Relaxed structures: Fd-3m Mg2GeO4(111) on Pbcn MgNb2O6(100)

2 cells of Mg2GeO4(111) on 2 of MgNb2O6(100), with [1-10] along [010]; the film is strained by −0.4% and −2.2% in the plane and +0.8% along its normal. The learned potential PET-MAD placed the film on the substrate, for up to three pairs of terminations. DFT then relaxed up to 6 Å on each side of the interface, with the rest of the substrate held and the rest of the film rigid, and the same atoms of each slab alone.

The interface (16 Ge, 44 Mg, 24 Nb and 136 O atoms), relaxed in r2SCAN+rVV10:
220
Lattice="0 5.6844 0 -10.0287 0 0 0 0 53.76" pbc="T T F"
Mg -6.031 4.141 7.124
Mg -1.016 4.141 7.124
O -6.835 2.431 7.463
O -1.82 2.431 7.463
O -9.361 3.428 7.641
O -4.347 3.428 7.641
O -9.977 0.307 7.681
O -4.963 0.307 7.681
O -7.368 5.32 7.741
O -2.354 5.32 7.741
Nb -6.323 1.192 8.63
Nb -1.309 1.192 8.63
Nb -8.807 4.658 8.804
Nb -3.793 4.658 8.804
O -7.974 0.807 9.867
O -2.959 0.807 9.867
O -5.458 4.962 9.945
O -0.444 4.962 9.945
O -5.413 2.15 10.083
O -0.399 2.15 10.083
O -7.903 3.562 10.122
O -2.888 3.562 10.122
Nb -8.795 1.805 11.314
Nb -3.781 1.805 11.314
Nb -6.276 3.886 11.324
Nb -1.262 3.886 11.324
O -7.161 2.243 12.228
O -2.147 2.243 12.228
O -9.669 3.442 12.228
O -4.654 3.442 12.228
O -9.587 0.645 12.452
O -4.572 0.645 12.452
O -7.08 5.04 12.452
O -2.065 5.04 12.452
Mg -6.268 0.938 13.573
Mg -1.254 0.938 13.573
Mg -8.775 4.747 13.573
Mg -3.761 4.747 13.573
O -7.963 0.645 14.693
O -2.949 0.645 14.693
O -5.456 5.04 14.693
O -0.442 5.04 14.693
O -5.375 2.243 14.917
O -0.36 2.243 14.917
O -7.882 3.442 14.917
O -2.867 3.442 14.917
Nb -8.765 1.794 15.829
Nb -3.751 1.794 15.829
Nb -6.258 3.89 15.829
Nb -1.244 3.89 15.829
O -7.118 2.14 17.029
O -2.104 2.14 17.029
O -9.625 3.544 17.029
O -4.611 3.544 17.029
O -9.625 0.702 17.195
O -4.611 0.702 17.195
O -7.118 4.982 17.195
O -2.104 4.982 17.195
Nb -6.258 1.048 18.395
Nb -1.244 1.048 18.395
Nb -8.765 4.636 18.395
Nb -3.751 4.636 18.395
O -7.882 0.6 19.307
O -2.867 0.6 19.307
O -5.375 5.085 19.307
O -0.36 5.085 19.307
O -5.456 2.197 19.53
O -0.442 2.197 19.53
O -7.963 3.487 19.53
O -2.949 3.487 19.53
Mg -8.775 1.904 20.651
Mg -3.761 1.904 20.651
Mg -6.268 3.78 20.651
Mg -1.254 3.78 20.651
O -7.08 2.197 21.772
O -2.065 2.197 21.772
O -9.587 3.487 21.772
O -4.572 3.487 21.772
O -9.669 0.6 21.995
O -4.654 0.6 21.995
O -7.161 5.085 21.995
O -2.147 5.085 21.995
Nb -6.249 1.049 22.895
Nb -1.292 1.018 22.886
Nb -8.786 4.637 22.9
Nb -3.79 4.615 22.947
O -7.891 0.675 24.094
O -2.908 0.701 24.11
O -5.423 4.976 24.126
O -0.359 5.042 24.138
O -5.44 2.142 24.296
O -0.418 2.181 24.251
O -7.941 3.545 24.298
O -2.902 3.564 24.268
Nb -8.811 1.822 25.293
Nb -3.795 1.795 25.466
Nb -1.255 3.964 25.527
Nb -6.282 3.897 25.577
O -2.193 2.314 26.371
O -4.662 3.461 26.412
O -7.255 2.288 26.465
O -9.688 3.457 26.491
O -4.54 0.671 26.64
O -9.441 0.785 26.635
O -2.087 5.021 26.651
O -7.066 5.066 26.693
Mg -6.264 0.895 27.83
Mg -8.826 5.003 27.845
Mg -3.681 4.877 27.941
Mg -8.86 2.111 28.065
Mg -2.15 2.268 28.304
O -7.929 0.739 29.091
O -5.448 2.181 29.103
O -8.18 3.591 29.13
O -0.37 5.013 29.122
O -5.34 5.211 29.071
O -2.975 0.757 29.164
O -0.436 2.215 29.203
O -2.959 3.652 29.284
Ge -4.58 0.909 29.906
Ge -9.765 3.662 29.977
Mg -6.295 3.688 30.062
Mg -1.244 0.658 30.271
Ge -7.947 0.788 30.89
Ge -2.973 3.636 31.021
O -9.614 0.775 31.523
O -7.119 2.23 31.487
O -4.656 3.641 31.547
O -7.106 5.029 31.475
O -4.595 0.808 31.649
O -2.091 2.183 31.55
O -2.082 5.055 31.6
O -9.648 3.626 31.699
Mg -7.932 3.63 32.745
Mg -5.472 5.048 32.749
Mg -2.928 0.795 32.784
Mg -5.475 2.23 32.755
Mg -0.448 2.186 32.783
Mg -0.436 5.069 32.811
O -6.301 0.787 33.975
O -1.274 0.789 33.973
O -8.804 2.229 33.972
O -3.778 2.205 33.968
O -6.289 3.631 33.973
O -1.286 3.63 33.975
O -8.792 5.047 33.968
O -3.789 5.071 33.972
Ge -7.962 0.796 34.585
Ge -2.947 3.639 34.585
Mg -4.619 0.793 35.169
Mg -9.633 3.635 35.169
Ge -1.276 0.79 35.754
Ge -6.291 3.632 35.754
O -7.962 0.797 36.365
O -2.937 0.8 36.364
O -5.448 2.199 36.365
O -0.444 2.223 36.37
O -7.951 3.642 36.364
O -2.948 3.639 36.365
O -0.434 5.041 36.365
O -5.458 5.065 36.37
Mg -6.29 0.793 37.561
Mg -8.797 2.214 37.561
Mg -3.784 2.215 37.561
Mg -1.276 3.635 37.561
Mg -8.798 5.057 37.561
Mg -3.782 5.056 37.561
O -9.644 0.787 38.758
O -4.617 0.789 38.757
O -7.12 2.205 38.752
O -2.118 2.229 38.756
O -9.632 3.631 38.757
O -4.629 3.63 38.758
O -2.106 5.047 38.752
O -7.132 5.071 38.756
Ge -1.276 0.796 39.368
Ge -6.29 3.639 39.368
Mg -7.962 0.793 39.953
Mg -2.947 3.635 39.953
Ge -4.619 0.79 40.537
Ge -9.634 3.632 40.537
O -6.28 0.8 41.148
O -1.276 0.797 41.148
O -8.791 2.199 41.149
O -6.291 3.639 41.148
O -1.265 3.642 41.148
O -3.777 5.041 41.149
O -3.787 2.223 41.153
O -8.801 5.065 41.153
Mg -4.623 3.652 42.341
Mg -2.115 5.029 42.319
Mg -9.631 0.779 42.389
Mg -2.105 2.186 42.355
Mg -7.147 2.273 42.358
Mg -7.112 5.082 42.405
O -2.945 0.743 43.445
O -5.518 2.319 43.469
O -5.435 5.054 43.523
O -0.487 5.051 43.526
O -7.933 0.89 43.633
O -0.483 2.107 43.59
O -2.932 3.53 43.638
O -7.989 3.694 43.558
Ge -4.636 0.875 43.983
Ge -9.674 3.592 44.031
Mg -1.509 0.52 44.819
Mg -5.986 3.679 44.998
Ge -7.671 1.046 45.413
Ge -2.897 3.387 45.444
O -4.569 1.265 45.637
O -9.773 3.573 45.787
O -6.741 5.353 45.986
O -2.047 1.988 46.112
O -7.267 2.592 46.097
O -2.162 4.884 46.102
O -4.442 3.779 46.186
O -9.174 0.551 46.316
Mg -8.234 4.328 46.496
Mg -3.915 5.549 46.645
Mg -0.251 2.03 46.658

The strained slab of Fd-3m Mg2GeO4(111) alone (16 Ge, 32 Mg and 64 O atoms), relaxed in r2SCAN+rVV10:
112
Lattice="0 5.6844 0 -10.0287 0 0 0 0 32" pbc="T T F"
Mg -9.579 0.524 6.846
Mg -6.736 1.684 7.24
Mg -2.08 2.975 7.182
O -5.553 0.018 7.432
O -0.344 2.124 7.396
O -0.442 4.684 7.416
O -2.83 1.229 7.472
O -7.83 3.361 7.464
O -5.151 2.585 7.672
O -8.083 0.544 7.875
O -2.986 4.322 8.076
Ge -4.409 1.068 8.218
Ge -9.411 3.443 8.185
Mg -6.071 4.116 8.476
Mg -1.572 0.304 8.656
Ge -8.052 0.696 9.634
Ge -3.049 3.739 9.707
O -9.596 3.586 9.942
O -9.768 0.73 10.019
O -4.542 0.833 10.009
O -2.146 2.252 10.024
O -7.164 2.13 10.055
O -4.737 3.698 10.134
O -7.108 4.973 10.07
O -2.096 5.092 10.31
Mg -5.492 2.225 11.213
Mg -0.489 2.209 11.201
Mg -7.938 3.584 11.234
Mg -2.947 0.855 11.303
Mg -5.485 5.085 11.29
Mg -0.444 5.068 11.324
O -6.315 0.804 12.478
O -1.288 0.805 12.476
O -8.817 2.245 12.475
O -3.791 2.221 12.471
O -6.303 3.647 12.476
O -1.3 3.646 12.478
O -8.806 5.063 12.471
O -3.803 5.088 12.475
Ge -7.975 0.813 13.088
Ge -2.961 3.655 13.088
Mg -4.633 0.809 13.672
Mg -9.647 3.651 13.672
Ge -1.29 0.806 14.257
Ge -6.304 3.648 14.257
O -7.976 0.813 14.868
O -2.95 0.816 14.867
O -5.462 2.215 14.868
O -0.458 2.239 14.873
O -7.965 3.659 14.867
O -2.962 3.656 14.868
O -5.472 5.081 14.873
O -0.448 5.058 14.868
Mg -6.304 0.809 16.064
Mg -8.81 2.23 16.064
Mg -3.797 2.231 16.064
Mg -1.289 3.651 16.064
Mg -8.812 5.073 16.064
Mg -3.796 5.073 16.064
O -9.657 0.804 17.261
O -4.631 0.805 17.26
O -7.134 2.221 17.254
O -2.132 2.245 17.259
O -9.646 3.647 17.26
O -4.643 3.646 17.261
O -7.146 5.088 17.259
O -2.12 5.063 17.254
Ge -1.29 0.813 17.871
Ge -6.304 3.655 17.871
Mg -7.976 0.809 18.455
Mg -2.961 3.651 18.455
Ge -4.633 0.806 19.04
Ge -9.647 3.648 19.04
O -6.293 0.816 19.651
O -1.29 0.813 19.651
O -8.805 2.215 19.652
O -3.801 2.239 19.656
O -6.305 3.656 19.651
O -1.279 3.659 19.651
O -8.815 5.081 19.656
O -3.791 5.058 19.652
Mg -4.637 3.669 20.843
Mg -2.128 5.045 20.822
Mg -9.645 0.796 20.892
Mg -2.119 2.202 20.858
Mg -7.16 2.289 20.861
Mg -7.125 5.098 20.908
O -2.959 0.759 21.948
O -5.532 2.335 21.972
O -5.448 5.07 22.026
O -0.501 5.067 22.029
O -7.946 0.907 22.136
O -0.497 2.123 22.093
O -2.946 3.547 22.141
O -8.003 3.71 22.061
Ge -4.65 0.891 22.486
Ge -9.688 3.608 22.534
Mg -1.522 0.536 23.322
Mg -6 3.696 23.501
Ge -7.685 1.062 23.916
Ge -2.91 3.403 23.947
O -4.583 1.281 24.14
O -9.787 3.589 24.29
O -6.755 5.369 24.489
O -2.061 2.005 24.615
O -7.281 2.608 24.6
O -2.175 4.9 24.605
O -4.456 3.795 24.689
O -9.187 0.568 24.819
Mg -8.247 4.344 24.999
Mg -3.929 5.566 25.148
Mg -0.265 2.046 25.161
